Relaxed surfaces of Zr4N5 (I4/m)

Miller indices refer to the conventional cell with roughly a = 7.2 Å, c = 4.5 Å. A slab's termination, or an adsorbate's site, needn't be the most stable one. Unless it was free, the lattice is the bulk crystal's, which may come from another functional.

A (310) slab (25 N and 20 Zr atoms), relaxed in r2SCAN:
45
Lattice="4.4633 0 0 2.2316 11.4719 0 0 0 24.4824" pbc="T T F"
N 4.463 0.015 7.398
Zr 4.463 6.643 7.596
N 2.232 7.098 7.638
Zr 4.463 2.464 7.695
N 4.463 9.275 7.692
Zr 2.232 0.031 7.807
N 2.232 2.145 7.767
N 4.463 4.602 7.795
Zr 2.232 9.237 7.771
N 4.463 2.459 9.749
N 4.463 6.867 9.668
Zr 2.232 2.391 9.909
N 2.232 9.039 9.887
Zr 4.463 9.152 9.937
N 4.463 11.459 9.918
Zr 4.463 4.641 9.958
Zr 2.232 6.792 9.961
N 2.232 4.584 10.156
Zr 2.232 0.035 11.996
N 2.232 2.23 12.082
Zr 2.232 9.047 12.123
N 2.232 6.883 12.241
N 4.463 9.344 12.172
N 4.463 4.423 12.311
N 4.463 0.064 12.4
Zr 2.232 4.72 12.359
Zr 4.463 2.259 12.487
N 2.232 9.182 14.326
Zr 4.463 4.614 14.546
Zr 2.232 6.974 14.522
Zr 4.463 9.125 14.525
N 4.463 2.307 14.564
N 2.232 4.728 14.595
Zr 2.232 11.375 14.573
N 4.463 11.308 14.733
N 4.463 6.899 14.814
N 4.463 0.149 16.716
Zr 4.463 2.263 16.676
Zr 2.232 4.53 16.711
N 4.463 9.164 16.687
N 4.463 4.492 16.79
N 2.232 6.669 16.844
Zr 4.463 11.303 16.788
Zr 4.463 7.123 16.886
N 2.232 2.28 17.085
